Relaxed structures from a DFT study of gaseous Co(acac)3; name: tris(acetylacetonato)cobalt

They can include metastable forms and fragments. An ion may have rearranged or come apart. Learned potentials proposed many of the starting structures.

The neutral form of Co(acac)3 (15 C, 1 Co, 21 H and 6 O atoms, singlet), relaxed in ωB97X-D3(BJ):
43
pbc="F F F"
Co -0.005 0.002 0.001
C 3.828 -1.593 0.252
C 2.378 -1.456 -0.146
O 1.795 -0.438 0.336
C 1.792 -2.416 -0.987
C 0.455 -2.367 -1.412
C -0.086 -3.455 -2.309
O -0.388 -1.47 -1.109
H 3.899 -1.606 1.35
H 4.291 -2.5 -0.159
H 4.378 -0.708 -0.102
H 2.41 -3.246 -1.327
H 0.68 -4.192 -2.582
H -0.5 -2.997 -3.219
H -0.914 -3.962 -1.79
C 0.456 3.037 2.806
C 0.152 1.671 2.24
O 0.284 1.583 0.982
C -0.236 0.631 3.1
C -0.534 -0.67 2.664
C -0.955 -1.718 3.666
O -0.489 -1.079 1.465
H -0.183 3.782 2.308
H 0.301 3.085 3.892
H 1.501 3.293 2.573
H -0.313 0.847 4.165
H -0.951 -1.338 4.696
H -0.277 -2.582 3.588
H -1.966 -2.069 3.408
C -3.778 1.446 -0.982
C -2.289 1.21 -1.067
O -1.82 0.481 -0.143
C -1.552 1.783 -2.116
C -0.168 1.614 -2.278
C 0.538 2.28 -3.435
O 0.59 0.934 -1.523
H -4.295 0.476 -1.036
H -4.145 2.102 -1.782
H -4.015 1.89 -0.003
H -2.084 2.394 -2.845
H -0.153 2.829 -4.088
H 1.071 1.515 -4.019
H 1.294 2.974 -3.036

The cation of Co(acac)3 (15 C, 1 Co, 21 H and 6 O atoms, charge +1, doublet), relaxed in ωB97X-D3(BJ):
43
pbc="F F F"
Co -0.226 0.085 0.072
C 3.657 -1.334 0.359
C 2.214 -1.258 -0.058
O 1.513 -0.4 0.584
C 1.722 -2.09 -1.069
C 0.373 -2.134 -1.453
C -0.104 -3.15 -2.453
O -0.548 -1.368 -1.008
H 3.72 -1.456 1.451
H 4.189 -2.157 -0.134
H 4.146 -0.381 0.104
H 2.411 -2.789 -1.541
H 0.71 -3.792 -2.813
H -0.567 -2.626 -3.302
H -0.884 -3.772 -1.987
C 0.75 2.933 3.045
C 0.307 1.674 2.367
O 0.042 1.678 1.161
C 0.182 0.463 3.185
C -0.547 -0.742 2.778
C -0.921 -1.726 3.844
O -0.862 -0.951 1.603
H 0.719 3.772 2.339
H 0.116 3.147 3.919
H 1.781 2.796 3.411
H 0.559 0.505 4.212
H -0.003 -2.121 4.309
H -1.501 -2.549 3.409
H -1.504 -1.229 4.636
C -3.911 1.261 -1.374
C -2.419 1.096 -1.295
O -1.992 0.609 -0.196
C -1.602 1.477 -2.371
C -0.206 1.444 -2.326
C 0.614 1.989 -3.463
O 0.495 0.986 -1.354
H -4.379 0.266 -1.31
H -4.226 1.753 -2.302
H -4.258 1.844 -0.508
H -2.078 1.886 -3.261
H -0.014 2.367 -4.28
H 1.276 1.195 -3.841
H 1.255 2.8 -3.087

The anion of Co(acac)3 (15 C, 1 Co, 21 H and 6 O atoms, charge -1, quartet), relaxed in ωB97X-D3(BJ):
43
pbc="F F F"
Co -0.157 0.124 -0.277
C 3.62 -1.727 0.823
C 2.293 -1.525 0.103
O 1.844 -0.353 0.12
C 1.691 -2.645 -0.516
C 0.492 -2.603 -1.269
C 0.02 -3.889 -1.936
O -0.236 -1.598 -1.459
H 3.486 -1.452 1.882
H 3.994 -2.759 0.758
H 4.366 -1.038 0.396
H 2.21 -3.604 -0.445
H 0.71 -4.732 -1.782
H -0.102 -3.706 -3.015
H -0.97 -4.149 -1.531
C 0.771 2.885 2.956
C 0.295 1.616 2.26
O 0.021 1.74 1.041
C 0.193 0.433 3.032
C -0.297 -0.804 2.553
C -0.403 -1.965 3.533
O -0.667 -1.055 1.379
H 0.015 3.674 2.815
H 0.956 2.743 4.031
H 1.698 3.225 2.467
H 0.473 0.492 4.086
H -0.093 -1.698 4.554
H 0.225 -2.791 3.163
H -1.444 -2.326 3.547
C -4.112 1.551 -1.555
C -2.597 1.387 -1.53
O -2.161 0.545 -0.709
C -1.829 2.176 -2.419
C -0.418 2.119 -2.529
C 0.255 3.023 -3.555
O 0.355 1.388 -1.866
H -4.569 0.576 -1.787
H -4.452 2.297 -2.288
H -4.453 1.844 -0.55
H -2.362 2.868 -3.073
H -0.46 3.631 -4.128
H 0.842 2.398 -4.247
H 0.961 3.686 -3.031
